Relaxed structures from a DFT study of interstitial H in amorphous In-Ga-Zn oxide (In:Ga:Zn = 1:1:4)

They can include metastable forms and reference structures, such as a clean host or a free molecule. Learned potentials proposed many of the starting structures, and made any amorphous part.

A periodic cell (Ga12HIn12O84Zn48, charge +1), relaxed in r2SCAN:
157
Lattice="12.4607 0 0 0 12.4607 0 0 0 12.4607" pbc="T T T"
O 1.988 2.333 0.014
Zn 3.799 3.141 0.035
Zn 5.865 12.132 0.021
Zn 2.318 0.463 0.135
O 7.551 7.816 0.068
O 2.544 9.998 0.125
Zn 9.433 10.451 0.092
O 7.866 11.627 0.276
Zn 1.202 5.646 0.375
Zn 7.665 5.871 0.41
Zn 6.924 2.78 0.534
In 2.432 8.035 0.494
O 11.476 1.494 0.575
O 3.192 4.91 0.678
O 4.143 0.105 0.796
Ga 4.516 6.089 1.043
O 0.588 7.447 1.182
In 0.172 3.028 1.257
O 5.534 9.946 1.407
Ga 11.821 12.396 1.424
O 8.504 1.945 1.462
O 5.258 2.95 1.479
Zn 3.759 10.803 1.478
O 10.582 3.951 1.612
O 10.117 9.238 1.559
O 1.178 12.019 1.579
Ga 10.57 5.831 1.714
O 6.122 5.78 1.76
Zn 8.45 8.3 1.752
Zn 8.091 0.159 2.046
O 8.85 6.368 1.951
O 3.596 7.295 2.177
Zn 4.675 1.232 2.3
O 0.993 4.65 2.34
Zn 2.828 3.972 2.449
Zn 5.222 8.353 2.56
O 3.056 2.091 2.929
O 6.223 0.279 3.086
In 9.339 2.992 3.088
Zn 0.468 7.714 3.115
O 3.027 10.321 3.144
O 11.299 12.012 3.114
Zn 5.758 3.902 3.229
Zn 7.418 6.115 3.194
O 7.092 8.544 3.154
Zn 6.664 10.648 3.198
Ga 1.332 11.024 3.184
O 11.298 6.434 3.405
O 0.188 9.62 3.399
O 8.582 11.201 3.393
O 0.134 2.372 3.484
In 10.556 10.076 3.468
O 7.665 4.148 3.576
O 4.037 4.835 3.68
Ga 1.768 1.737 4.14
Ga 3.428 6.525 4.143
In 12.353 4.651 4.172
Zn 11.493 0.952 4.391
O 1.626 6.815 4.388
O 4.66 7.884 4.473
O 1.55 12.376 4.543
O 9.529 1.439 4.561
O 10.389 4.019 4.716
Zn 3.915 9.774 4.716
Zn 6.021 1.232 4.8
O 8.09 6.677 4.921
Zn 10.108 7.048 4.975
O 5.842 10.239 4.982
Zn 8.624 12.225 5.071
O 5.608 3.06 5.165
H 3.685 0.084 5.334
Zn 8.562 4.812 5.275
In 6.626 8.244 5.279
O 10.529 8.928 5.26
Zn 3.79 3.79 5.554
O 2.214 2.656 5.667
O 4.392 0.447 5.883
O 3.439 5.74 6.097
O 0.428 4.859 6.219
O 2.814 10.45 6.18
O 7.106 0.404 6.255
O 11.926 1.3 6.256
Zn 1.573 6.435 6.341
Ga 1.495 11.783 6.329
In 10.105 2.525 6.395
Zn 5.727 11.483 6.444
Zn 12.126 9.078 6.75
O 12.431 10.942 6.72
O 9.416 11.414 6.68
O 8.429 3.674 6.756
Zn 9.376 9.514 6.832
O 10.012 6.327 6.851
O 6.362 5.583 7.104
O 7.721 8.494 7.062
In 0.82 2.736 7.245
In 6.447 3.449 7.157
O 4.877 8.057 7.241
Ga 4.692 6.246 7.343
Zn 8.058 6.453 7.487
O 1.28 8.008 7.515
Zn 11.087 12.177 7.51
Zn 3.741 1.29 7.6
O 4.346 3.2 7.63
Zn 11.475 5.254 7.551
O 1.896 0.564 7.696
In 3.224 9.216 7.722
Zn 8.262 0.112 7.878
O 11.366 3.395 7.968
O 9.771 1.294 8.129
O 5.145 10.589 8.068
O 10.736 8.927 8.178
Zn 6.306 8.956 8.328
Zn 10.241 7.183 8.751
O 1.824 3.44 9.004
O 3.909 5.808 8.975
O 4.942 0.844 9.118
Ga 3.548 3.996 9.122
O 6.969 3.212 9.207
Zn 0.881 0.14 9.344
O 11.889 6.262 9.315
O 8.603 6.356 9.446
O 11.571 11.684 9.426
Ga 10.569 2.386 9.457
Ga 5.701 11.66 9.457
O 7.509 11.853 9.474
In 0.938 7.694 9.68
O 2.936 8.875 9.721
Zn 10.972 9.933 9.852
O 12.275 1.711 10.026
Ga 5.746 2.209 10.116
Zn 8.224 4.453 10.098
O 6.543 8.485 10.089
Zn 3.773 7.035 10.404
O 10.081 3.878 10.472
O 4.359 3.318 10.649
Zn 8.324 7.901 10.662
Zn 1.087 2.986 10.767
Zn 3.2 10.521 10.786
O 1.841 11.926 10.905
O 9.638 1.407 10.965
Zn 11.304 5.288 10.959
O 0 9.038 10.98
Zn 8.132 0.313 11.063
Zn 11.247 0.34 11.127
O 9.717 9.173 11.119
O 5.117 10.894 11.057
O 1.976 6.758 11.25
O 6.469 1.371 11.601
O 0.217 4.278 11.933
Zn 0.696 10.603 11.915
In 5.942 9.042 11.964
O 7.88 4.188 12.062
O 4.504 7.446 12.143
Zn 9.679 2.885 12.356
O 10.768 6.428 12.447
Zn 11.289 8.271 12.457
O 11.336 11.301 12.451

A periodic cell (Ga12HIn12O84Zn48, charge +1), relaxed in HSE06:
157
Lattice="12.4607 0 0 0 12.4607 0 0 0 12.4607" pbc="T T T"
O 1.989 2.328 0.023
Zn 3.792 3.152 0.03
O 10.808 6.422 0
Zn 5.861 12.125 0.011
Zn 2.319 0.456 0.144
O 7.546 7.822 0.051
O 2.539 9.98 0.125
Zn 9.44 10.471 0.093
O 7.873 11.648 0.279
Zn 1.193 5.647 0.383
Zn 7.658 5.88 0.41
Zn 6.919 2.784 0.534
In 2.446 8.025 0.489
O 11.496 1.489 0.594
O 3.189 4.911 0.692
O 4.143 0.089 0.804
Ga 4.511 6.088 1.046
O 0.631 7.429 1.195
In 0.172 3.028 1.254
O 5.532 9.924 1.379
Ga 11.839 12.39 1.43
O 8.502 1.961 1.469
O 5.255 2.958 1.484
Zn 3.762 10.779 1.476
O 10.585 3.951 1.631
O 10.109 9.25 1.556
O 1.186 12.011 1.593
Ga 10.584 5.828 1.721
Zn 8.449 8.298 1.734
O 6.123 5.825 1.756
O 8.865 6.373 1.934
Zn 8.086 0.171 2.049
O 3.615 7.308 2.168
Zn 4.667 1.231 2.288
O 0.981 4.624 2.363
Zn 2.825 3.974 2.464
Zn 5.262 8.336 2.545
O 3.063 2.097 2.958
O 6.223 0.292 3.092
In 9.331 2.99 3.091
Zn 0.487 7.713 3.118
O 11.292 12.011 3.11
Zn 5.746 3.886 3.249
Zn 7.447 6.088 3.179
O 7.12 8.577 3.151
O 3.039 10.332 3.157
Zn 6.675 10.665 3.215
Ga 1.343 11.019 3.193
O 11.31 6.416 3.411
O 0.185 9.628 3.389
O 8.593 11.214 3.397
O 0.136 2.362 3.494
In 10.562 10.08 3.454
O 7.658 4.138 3.57
O 4.04 4.846 3.679
Ga 3.456 6.537 4.144
Ga 1.766 1.732 4.152
In 12.318 4.608 4.165
Zn 11.486 0.951 4.391
O 1.684 6.903 4.402
O 4.707 7.872 4.469
O 9.529 1.448 4.561
O 1.551 12.372 4.553
O 10.37 4.006 4.715
Zn 3.918 9.749 4.721
Zn 6.022 1.225 4.825
O 8.093 6.669 4.908
Zn 10.111 7.051 4.976
O 5.843 10.23 4.98
Zn 8.633 12.228 5.078
O 5.605 3.058 5.179
In 6.662 8.255 5.243
O 10.515 8.936 5.238
H 3.684 0.088 5.337
Zn 8.546 4.8 5.276
Zn 3.783 3.786 5.564
O 2.198 2.657 5.676
O 4.386 0.439 5.891
O 3.448 5.734 6.097
O 0.417 4.874 6.182
O 2.819 10.437 6.194
O 7.105 0.379 6.255
O 11.914 1.303 6.261
Zn 1.58 6.436 6.315
Ga 1.507 11.775 6.333
In 10.096 2.52 6.399
Zn 5.715 11.469 6.441
O 8.408 3.645 6.74
O 12.447 10.941 6.732
O 9.422 11.417 6.689
O 10.006 6.32 6.849
Zn 12.128 9.086 6.764
Zn 9.377 9.517 6.82
O 7.705 8.502 7.039
O 6.359 5.59 7.113
In 0.812 2.723 7.246
In 6.436 3.47 7.167
Ga 4.687 6.244 7.346
O 4.836 8.052 7.267
Zn 11.483 5.248 7.536
Zn 8.05 6.475 7.49
O 1.272 7.996 7.529
Zn 11.09 12.179 7.509
Zn 3.741 1.278 7.612
O 4.35 3.19 7.636
O 1.893 0.554 7.699
In 3.196 9.202 7.729
Zn 8.266 0.116 7.878
O 11.371 3.391 7.952
O 9.765 1.31 8.132
O 5.144 10.594 8.075
O 10.725 8.926 8.172
Zn 6.282 8.953 8.309
Zn 10.252 7.171 8.735
O 1.825 3.424 8.994
O 3.912 5.792 8.975
O 4.939 0.838 9.13
Ga 3.543 3.987 9.116
O 6.95 3.223 9.207
O 11.892 6.26 9.311
Zn 0.88 0.135 9.353
O 8.602 6.376 9.443
O 11.566 11.693 9.429
Ga 10.572 2.388 9.455
Ga 5.706 11.657 9.459
O 7.505 11.877 9.479
In 0.93 7.689 9.685
O 2.917 8.879 9.718
Zn 10.972 9.938 9.84
O 12.274 1.715 10.023
Ga 5.737 2.209 10.113
Zn 8.218 4.461 10.096
O 6.544 8.52 10.08
Zn 3.754 7.028 10.394
O 10.077 3.883 10.454
O 4.348 3.312 10.642
Zn 8.313 7.928 10.648
Zn 1.089 2.98 10.769
Zn 3.201 10.517 10.794
O 1.838 11.919 10.913
O 9.645 1.417 10.972
Zn 11.31 5.279 10.958
O 12.452 9.031 10.967
Zn 8.125 0.339 11.067
Zn 11.251 0.354 11.135
O 9.718 9.185 11.12
O 5.118 10.889 11.053
O 1.969 6.766 11.246
O 6.457 1.38 11.601
O 0.222 4.271 11.939
Zn 0.696 10.59 11.907
In 5.927 9.024 11.951
O 7.879 4.195 12.061
O 4.503 7.428 12.129
Zn 9.664 2.897 12.354
Zn 11.244 8.28 12.424
O 11.349 11.309 12.452

A periodic cell (Ga12HIn12O84Zn48, charge +1), relaxed in r2SCAN:
157
Lattice="12.4607 0 0 0 12.4607 0 0 0 12.4607" pbc="T T T"
O 10.64 6.46 0.03
O 11.338 11.315 0.002
Zn 2.361 0.445 0.114
O 7.581 7.74 0.086
Zn 11.351 8.269 0.078
O 2.518 9.976 0.098
Zn 5.911 11.908 0.074
Zn 9.452 10.453 0.175
O 7.909 11.644 0.331
Zn 6.954 2.624 0.436
Zn 1.191 5.643 0.385
Zn 7.717 5.789 0.496
In 2.427 8.02 0.457
O 11.411 1.541 0.595
O 4.172 0.001 0.744
O 3.175 4.918 0.68
Ga 4.499 6.138 0.946
O 5.204 2.807 1.238
O 0.58 7.451 1.163
O 5.511 9.792 1.188
In 0.132 3.049 1.275
Zn 3.792 10.685 1.438
Ga 11.831 12.433 1.404
O 8.487 1.989 1.548
O 1.18 12.039 1.535
O 10.118 9.201 1.599
O 6.092 5.739 1.662
O 10.561 3.98 1.763
Ga 10.507 5.853 1.773
Zn 8.436 8.251 1.824
Zn 8.154 0.188 2.093
O 8.755 6.298 2.127
O 3.675 7.36 2.129
Zn 4.67 1.15 2.233
O 0.971 4.678 2.332
Zn 2.75 3.919 2.418
Zn 5.63 4.037 2.65
Zn 5.378 8.387 2.577
O 3.069 2.038 2.865
O 6.22 0.25 3.096
Zn 0.576 7.721 3.108
Ga 1.358 11.042 3.145
O 11.31 12.056 3.088
In 9.165 3.14 3.22
O 7.218 8.819 3.213
O 3.121 10.5 3.188
O 0.22 9.631 3.321
Zn 7.286 6.021 3.445
O 11.376 6.47 3.383
Zn 6.78 10.741 3.425
O 0.202 2.408 3.518
In 10.59 10.125 3.465
O 8.677 11.317 3.466
O 7.307 4.046 3.629
O 4.031 4.678 3.633
Ga 1.845 1.693 4.144
In 12.272 4.58 4.145
Ga 3.621 6.471 4.07
O 5.34 7.165 4.202
O 1.861 6.962 4.328
Zn 11.506 0.995 4.36
O 1.42 12.38 4.518
O 9.546 1.517 4.581
H 6.48 3.499 4.716
Zn 5.938 1.132 4.844
O 10.31 4.112 4.779
Zn 3.943 11.014 4.812
Zn 10.217 7.167 4.856
O 8.231 6.77 4.962
O 5.81 10.234 5.089
Zn 8.701 12.305 5.152
O 5.792 3.031 5.332
In 6.694 8.273 5.34
O 10.54 9.025 5.272
Zn 3.85 3.782 5.511
O 2.361 2.544 5.69
O 4.407 0.277 5.751
Zn 8.898 5.268 5.964
O 3.5 5.713 5.998
O 0.573 4.779 6.122
O 11.929 1.308 6.237
Zn 1.617 6.439 6.194
O 2.658 10.499 6.182
O 7.168 0.473 6.308
Ga 1.402 11.847 6.328
In 10.125 2.562 6.407
Zn 5.841 11.544 6.557
O 10.407 6.339 6.711
Zn 12.102 9.083 6.738
O 12.37 10.955 6.748
O 9.394 11.41 6.749
O 8.463 3.707 6.862
Zn 9.361 9.511 6.878
In 0.871 2.671 7.212
O 4.837 8.077 7.155
O 7.677 8.542 7.196
In 6.508 3.496 7.342
O 6.348 5.634 7.345
Ga 4.641 6.263 7.297
Zn 3.778 1.226 7.359
O 1.234 7.955 7.446
Zn 11.069 12.18 7.544
O 4.379 3.187 7.585
Zn 11.77 5.241 7.587
In 3.129 9.183 7.592
O 1.864 0.614 7.689
Zn 8.281 0.13 7.944
O 11.424 3.395 7.963
O 9.798 1.31 8.142
O 5.053 10.647 8.089
O 10.722 8.882 8.195
Zn 6.177 9.129 8.34
Zn 7.379 6.841 8.396
Zn 10.206 7.069 8.534
O 3.792 5.785 8.878
O 1.78 3.449 8.99
Ga 3.514 3.953 9.048
O 4.887 0.869 9.069
Zn 0.904 0.133 9.35
O 6.993 3.157 9.337
O 11.876 6.254 9.333
O 11.586 11.652 9.44
Ga 10.615 2.388 9.461
Ga 5.643 11.72 9.477
O 7.467 11.796 9.47
O 8.751 6.272 9.606
In 0.888 7.713 9.646
O 2.895 8.843 9.625
Zn 10.966 9.898 9.85
O 6.651 8.168 9.905
O 12.277 1.676 10.057
Ga 5.683 2.165 10.146
Zn 8.297 4.331 10.2
Zn 3.65 6.975 10.314
O 10.148 3.828 10.534
O 4.333 3.342 10.597
Zn 3.197 10.453 10.746
Zn 1.042 3.006 10.762
Zn 8.553 7.801 10.832
O 1.88 11.898 10.879
O 9.609 1.369 10.965
Zn 11.267 5.334 10.996
O 12.451 9.031 11
O 5.151 10.746 10.988
Zn 8.12 0.252 11.057
Zn 11.204 0.288 11.089
O 1.913 6.753 11.233
O 9.721 9.24 11.164
O 6.419 1.228 11.561
In 5.976 8.868 11.796
Zn 0.692 10.621 11.9
O 0.18 4.293 11.954
O 4.479 7.382 11.994
O 7.94 4.111 12.134
Zn 9.72 2.778 12.441
Zn 3.71 3.15 12.413
O 1.937 2.312 12.458

A periodic cell (Ga12HIn12O84Zn48, charge +1), relaxed in HSE06:
157
Lattice="12.4607 0 0 0 12.4607 0 0 0 12.4607" pbc="T T T"
O 1.945 2.312 0.005
O 10.676 6.449 0.046
O 11.349 11.326 0
Zn 2.36 0.442 0.116
O 7.57 7.746 0.072
Zn 11.341 8.266 0.072
O 2.517 9.962 0.093
Zn 5.907 11.906 0.06
Zn 9.461 10.464 0.172
O 7.91 11.652 0.332
Zn 6.953 2.633 0.439
Zn 1.188 5.642 0.395
Zn 7.709 5.795 0.496
In 2.436 8.016 0.451
O 11.421 1.545 0.613
O 3.178 4.919 0.69
O 4.174 12.458 0.745
Ga 4.496 6.139 0.951
O 5.208 2.819 1.248
O 0.606 7.451 1.167
O 5.498 9.777 1.171
In 0.133 3.052 1.273
Zn 3.788 10.682 1.434
Ga 11.84 12.433 1.405
O 1.181 12.034 1.539
O 8.489 1.995 1.554
O 10.113 9.213 1.603
O 6.09 5.75 1.668
O 10.565 3.978 1.783
Ga 10.518 5.847 1.78
Zn 8.433 8.255 1.807
Zn 8.135 0.192 2.095
O 8.769 6.308 2.108
O 3.675 7.364 2.115
Zn 4.667 1.154 2.224
O 0.963 4.659 2.342
Zn 2.752 3.924 2.429
Zn 5.378 8.386 2.575
Zn 5.627 4.053 2.661
O 3.079 2.047 2.891
O 6.219 0.257 3.102
Zn 0.585 7.725 3.108
Ga 1.357 11.044 3.147
O 11.311 12.053 3.083
In 9.166 3.13 3.222
O 7.219 8.818 3.205
O 3.118 10.515 3.186
O 0.217 9.639 3.321
Zn 7.333 5.999 3.433
O 11.382 6.457 3.389
Zn 6.794 10.745 3.443
O 0.208 2.404 3.52
In 10.595 10.13 3.457
O 8.684 11.32 3.471
O 7.318 4.034 3.624
O 4.029 4.694 3.639
In 12.26 4.561 4.141
Ga 3.626 6.481 4.081
Ga 1.846 1.692 4.152
O 5.322 7.196 4.214
O 1.885 7.002 4.334
Zn 11.51 0.999 4.356
O 1.42 12.38 4.524
O 9.555 1.522 4.583
H 6.478 3.493 4.724
O 10.311 4.096 4.775
Zn 3.939 10.991 4.822
Zn 5.935 1.128 4.863
Zn 10.226 7.169 4.863
O 8.238 6.76 4.957
O 5.811 10.22 5.085
Zn 8.711 12.308 5.156
O 5.797 3.036 5.336
In 6.714 8.267 5.308
O 10.53 9.033 5.257
Zn 3.845 3.782 5.516
O 2.346 2.552 5.693
O 4.405 0.267 5.757
Zn 8.919 5.252 5.955
O 3.5 5.711 6.004
O 0.565 4.789 6.1
O 11.924 1.311 6.24
Zn 1.618 6.437 6.178
O 2.662 10.498 6.205
O 7.17 0.449 6.301
Ga 1.408 11.846 6.329
In 10.123 2.557 6.41
Zn 5.834 11.53 6.55
O 10.408 6.331 6.712
Zn 12.09 9.093 6.748
O 8.45 3.69 6.837
O 12.385 10.956 6.76
O 9.4 11.412 6.755
Zn 9.351 9.512 6.872
In 0.868 2.659 7.21
O 4.793 8.071 7.192
O 7.653 8.545 7.17
In 6.506 3.521 7.343
Ga 4.627 6.261 7.308
Zn 3.784 1.211 7.371
O 6.334 5.642 7.356
O 1.222 7.947 7.456
Zn 11.07 12.179 7.542
O 4.389 3.18 7.587
Zn 11.777 5.232 7.579
In 3.092 9.163 7.595
O 1.861 0.611 7.688
Zn 8.286 0.136 7.938
O 11.431 3.387 7.949
O 9.797 1.323 8.143
O 5.06 10.657 8.096
O 10.704 8.883 8.191
Zn 6.148 9.12 8.321
Zn 7.37 6.856 8.391
Zn 10.221 7.06 8.534
O 3.788 5.767 8.885
O 1.786 3.429 8.981
Ga 3.514 3.94 9.042
O 4.894 0.865 9.077
O 6.981 3.172 9.329
O 11.886 6.251 9.331
Zn 0.905 0.13 9.354
O 11.587 11.654 9.44
Ga 10.621 2.389 9.458
Ga 5.655 11.72 9.477
O 7.471 11.818 9.472
O 8.744 6.295 9.597
O 2.873 8.844 9.622
In 0.884 7.707 9.655
Zn 10.965 9.897 9.844
O 6.639 8.188 9.902
O 12.277 1.677 10.055
Ga 5.685 2.168 10.138
Zn 8.295 4.339 10.202
Zn 3.639 6.968 10.311
O 10.145 3.831 10.512
O 4.329 3.332 10.59
Zn 3.201 10.448 10.748
Zn 1.047 2.999 10.764
Zn 8.525 7.834 10.813
O 1.88 11.892 10.881
O 9.617 1.373 10.97
Zn 11.272 5.322 10.998
O 12.445 9.025 10.991
O 5.157 10.742 10.982
Zn 8.115 0.271 11.063
Zn 11.206 0.292 11.084
O 1.91 6.763 11.236
O 9.721 9.245 11.166
O 6.416 1.241 11.559
In 5.958 8.857 11.794
Zn 0.694 10.613 11.891
O 0.187 4.287 11.958
O 4.481 7.365 11.988
O 7.942 4.117 12.133
Zn 9.717 2.767 12.447
Zn 3.717 3.161 12.41

A periodic cell (Ga12HIn12O84Zn48, charge -1), relaxed in r2SCAN:
157
Lattice="12.4607 0 0 0 12.4607 0 0 0 12.4607" pbc="T T T"
O 1.993 2.355 0.012
Zn 3.81 3.169 0.03
O 10.806 6.459 0.037
O 7.589 7.821 0.031
Zn 5.866 12.118 0.038
Zn 2.297 0.48 0.144
Zn 11.513 8.239 0.213
O 2.499 9.996 0.152
O 7.859 11.638 0.264
Zn 1.257 5.644 0.392
Zn 7.679 5.876 0.41
Zn 6.899 2.812 0.501
In 2.52 8.025 0.519
O 11.485 1.506 0.567
O 3.22 4.923 0.723
O 4.124 0.1 0.765
Ga 4.546 6.1 1.139
O 0.669 7.468 1.243
In 0.172 3.035 1.266
O 8.492 2.005 1.439
O 10.152 9.234 1.434
O 5.45 9.944 1.394
Ga 11.822 12.396 1.391
O 5.252 2.938 1.473
Zn 3.698 10.823 1.51
O 10.58 3.951 1.616
O 1.171 12.019 1.582
Zn 8.487 8.279 1.731
O 6.169 5.708 1.751
Ga 10.566 5.83 1.755
Zn 8.079 0.225 1.992
O 8.836 6.352 1.973
O 3.638 7.336 2.237
Zn 4.653 1.224 2.275
O 1 4.651 2.335
Zn 2.821 3.948 2.468
Zn 5.22 8.462 2.713
O 3.025 2.046 2.898
O 6.183 0.281 3.051
In 9.342 2.996 3.107
O 7.187 8.734 3.076
O 11.304 12.018 3.079
Zn 7.375 6.092 3.245
Zn 0.538 7.71 3.217
O 3.036 10.461 3.245
Zn 6.697 10.717 3.191
Ga 1.267 11.014 3.201
Zn 5.783 3.855 3.258
O 8.582 11.361 3.332
O 11.35 6.431 3.399
O 0.112 9.61 3.374
In 10.454 10.122 3.363
O 0.172 2.377 3.502
O 7.679 4.126 3.625
O 4.049 4.761 3.679
Ga 1.8 1.684 4.165
In 12.384 4.648 4.186
Ga 3.594 6.494 4.219
Zn 11.546 0.932 4.392
O 1.782 6.81 4.388
O 5.152 7.445 4.388
O 9.595 1.448 4.557
O 1.381 12.361 4.568
O 10.434 4.01 4.721
Zn 5.859 1.136 4.824
O 8.155 6.662 4.907
O 9.713 9.041 4.924
Zn 3.942 10.931 4.855
O 5.871 10.285 4.983
Zn 10.248 7.186 5.058
Zn 8.644 12.265 5.072
O 5.595 3.004 5.164
In 6.871 8.362 5.198
Zn 8.669 4.859 5.313
Zn 3.804 3.771 5.574
O 2.248 2.609 5.681
H 12.037 7.742 5.684
O 4.382 0.212 5.792
O 3.476 5.697 6.123
O 0.482 4.845 6.223
O 7.159 0.501 6.269
O 11.944 1.271 6.283
Zn 1.592 6.471 6.322
O 2.686 10.445 6.268
In 10.146 2.513 6.399
Ga 1.417 11.788 6.376
Zn 5.885 11.509 6.527
O 8.462 3.642 6.737
O 12.38 10.856 6.74
O 9.407 11.464 6.706
Zn 12.289 8.946 6.751
Zn 9.427 9.552 6.803
O 9.996 6.283 6.865
In 6.48 3.384 7.122
O 7.749 8.497 7.12
O 6.391 5.51 7.169
O 4.875 8.029 7.247
In 0.856 2.72 7.262
Ga 4.74 6.229 7.346
Zn 3.805 1.176 7.412
Zn 11.525 5.277 7.543
Zn 8.05 6.456 7.453
Zn 11.094 12.15 7.532
O 4.365 3.13 7.626
O 1.873 0.594 7.706
O 1.46 7.927 7.662
In 3.267 9.199 7.732
Zn 8.283 0.165 7.904
O 11.402 3.41 7.968
O 10.776 8.911 8.11
O 5.218 10.556 8.078
O 9.811 1.312 8.159
Zn 6.3 8.883 8.342
Zn 10.241 7.19 8.727
O 1.832 3.481 9.011
O 3.969 5.786 8.997
O 4.905 0.806 9.099
Ga 3.578 3.978 9.098
O 6.989 3.149 9.19
O 11.891 6.28 9.332
Zn 0.907 0.162 9.362
O 8.598 6.356 9.434
O 11.611 11.674 9.441
Ga 10.597 2.422 9.463
Ga 5.706 11.652 9.464
O 7.505 11.902 9.479
In 0.987 7.675 9.739
O 2.998 8.909 9.777
Zn 10.934 9.917 9.79
O 12.29 1.73 10.045
Ga 5.729 2.169 10.083
Zn 8.212 4.45 10.061
O 6.295 8.277 10.103
Zn 3.911 7.096 10.38
O 10.089 3.909 10.472
O 4.364 3.293 10.64
Zn 8.218 7.911 10.574
Zn 1.099 3.024 10.768
O 9.427 9.382 10.831
Zn 3.228 10.536 10.833
O 1.843 11.924 10.921
O 9.64 1.433 10.971
Zn 11.301 5.331 10.983
O 12.377 8.999 11.008
Zn 8.132 0.334 11.075
Zn 11.233 0.343 11.102
O 5.155 10.879 11.069
O 2.043 6.762 11.281
O 6.452 1.371 11.597
O 0.224 4.307 11.944
Zn 0.674 10.586 11.866
O 7.878 4.201 12.028
In 5.935 9.017 12.005
O 4.527 7.413 12.201
Zn 9.665 2.918 12.353
Zn 9.417 10.41 12.436
O 11.328 11.309 12.418

A periodic cell (Ga12HIn12O84Zn48, charge -1), relaxed in HSE06:
157
Lattice="12.4607 0 0 0 12.4607 0 0 0 12.4607" pbc="T T T"
O 1.991 2.353 0.021
Zn 3.804 3.179 0.024
O 7.58 7.822 0.027
Zn 5.862 12.107 0.024
Zn 2.302 0.477 0.147
O 10.833 6.448 0.052
O 2.496 9.981 0.15
Zn 11.514 8.234 0.215
O 7.865 11.653 0.268
Zn 1.244 5.646 0.408
Zn 7.671 5.88 0.415
Zn 6.899 2.811 0.5
In 2.527 8.02 0.514
O 11.493 1.513 0.586
O 3.214 4.926 0.73
O 4.126 0.089 0.769
Ga 4.542 6.099 1.135
O 0.689 7.47 1.245
In 0.172 3.038 1.266
O 10.149 9.242 1.44
O 5.442 9.917 1.359
Ga 11.83 12.401 1.393
O 8.492 2.015 1.45
O 5.25 2.942 1.473
Zn 3.704 10.806 1.502
O 10.583 3.949 1.642
O 1.172 12.018 1.584
O 6.165 5.725 1.747
Zn 8.483 8.28 1.721
Ga 10.569 5.823 1.763
Zn 8.074 0.229 1.994
O 8.844 6.357 1.965
O 3.653 7.348 2.214
Zn 4.649 1.225 2.264
O 0.992 4.634 2.353
Zn 2.822 3.953 2.479
Zn 5.239 8.458 2.7
O 3.034 2.055 2.923
O 6.182 0.288 3.059
In 9.331 2.998 3.113
O 7.196 8.756 3.077
O 11.304 12.019 3.074
Zn 7.394 6.078 3.235
Zn 0.547 7.714 3.22
O 3.037 10.483 3.243
Zn 6.715 10.733 3.226
Ga 1.271 11.02 3.201
Zn 5.773 3.851 3.267
O 8.596 11.371 3.339
O 11.361 6.414 3.4
O 0.114 9.621 3.363
In 10.465 10.127 3.357
O 0.177 2.375 3.508
O 7.674 4.124 3.62
O 4.05 4.776 3.682
Ga 1.801 1.683 4.173
In 12.353 4.615 4.178
Ga 3.615 6.505 4.23
Zn 11.544 0.937 4.389
O 1.832 6.892 4.397
O 5.17 7.447 4.382
O 9.6 1.458 4.556
O 1.384 12.362 4.572
O 10.421 4 4.722
Zn 5.86 1.134 4.847
O 8.161 6.662 4.9
O 9.75 9.045 4.917
Zn 3.934 10.917 4.864
O 5.865 10.268 4.984
Zn 10.254 7.184 5.058
Zn 8.657 12.274 5.078
O 5.593 3.005 5.175
In 6.881 8.353 5.175
Zn 8.661 4.855 5.315
Zn 3.799 3.77 5.576
O 2.236 2.613 5.688
H 12.062 7.715 5.692
O 4.38 0.203 5.799
O 3.478 5.695 6.123
O 0.474 4.853 6.189
O 7.16 0.472 6.266
O 11.936 1.28 6.284
Zn 1.583 6.48 6.296
O 2.69 10.444 6.292
In 10.14 2.514 6.402
Ga 1.422 11.785 6.376
Zn 5.876 11.494 6.523
O 8.443 3.617 6.718
O 12.39 10.857 6.738
O 9.414 11.465 6.712
Zn 12.29 8.948 6.761
Zn 9.422 9.554 6.791
O 9.99 6.273 6.864
In 6.47 3.409 7.129
O 7.732 8.502 7.092
O 6.386 5.521 7.172
In 0.85 2.711 7.258
O 4.841 8.019 7.275
Zn 3.805 1.163 7.421
Ga 4.729 6.222 7.354
Zn 11.531 5.27 7.528
Zn 8.043 6.477 7.465
Zn 11.098 12.15 7.525
O 4.37 3.122 7.629
O 1.866 0.59 7.704
O 1.453 7.919 7.68
In 3.246 9.185 7.74
Zn 8.288 0.17 7.9
O 11.408 3.406 7.956
O 10.767 8.912 8.106
O 5.214 10.559 8.081
O 9.807 1.328 8.158
Zn 6.283 8.888 8.323
Zn 10.252 7.18 8.711
O 1.83 3.461 9.003
O 3.965 5.762 8.998
O 4.907 0.801 9.102
Ga 3.572 3.96 9.091
O 6.97 3.163 9.187
O 11.893 6.277 9.331
Zn 0.909 0.161 9.367
O 8.603 6.37 9.435
O 11.614 11.679 9.436
Ga 10.6 2.422 9.46
Ga 5.709 11.648 9.463
O 7.5 11.92 9.476
In 0.969 7.675 9.743
O 2.983 8.907 9.774
Zn 10.939 9.919 9.785
O 12.287 1.73 10.044
Ga 5.724 2.167 10.076
Zn 8.21 4.455 10.066
O 6.342 8.328 10.095
Zn 3.853 7.066 10.378
O 10.087 3.905 10.462
O 4.354 3.281 10.633
Zn 8.23 7.934 10.576
Zn 1.095 3.019 10.772
O 9.449 9.389 10.846
Zn 3.229 10.527 10.837
O 1.846 11.919 10.923
O 9.644 1.431 10.973
Zn 11.301 5.321 10.984
O 12.381 8.997 11.006
Zn 8.123 0.348 11.075
Zn 11.234 0.346 11.099
O 5.153 10.875 11.06
O 2.02 6.771 11.282
O 6.442 1.375 11.592
Zn 0.676 10.586 11.863
O 7.88 4.204 12.03
O 0.227 4.302 11.951
In 5.92 8.993 11.987
O 4.522 7.39 12.175
Zn 9.66 2.909 12.356
Zn 9.425 10.423 12.441
O 11.339 11.322 12.42
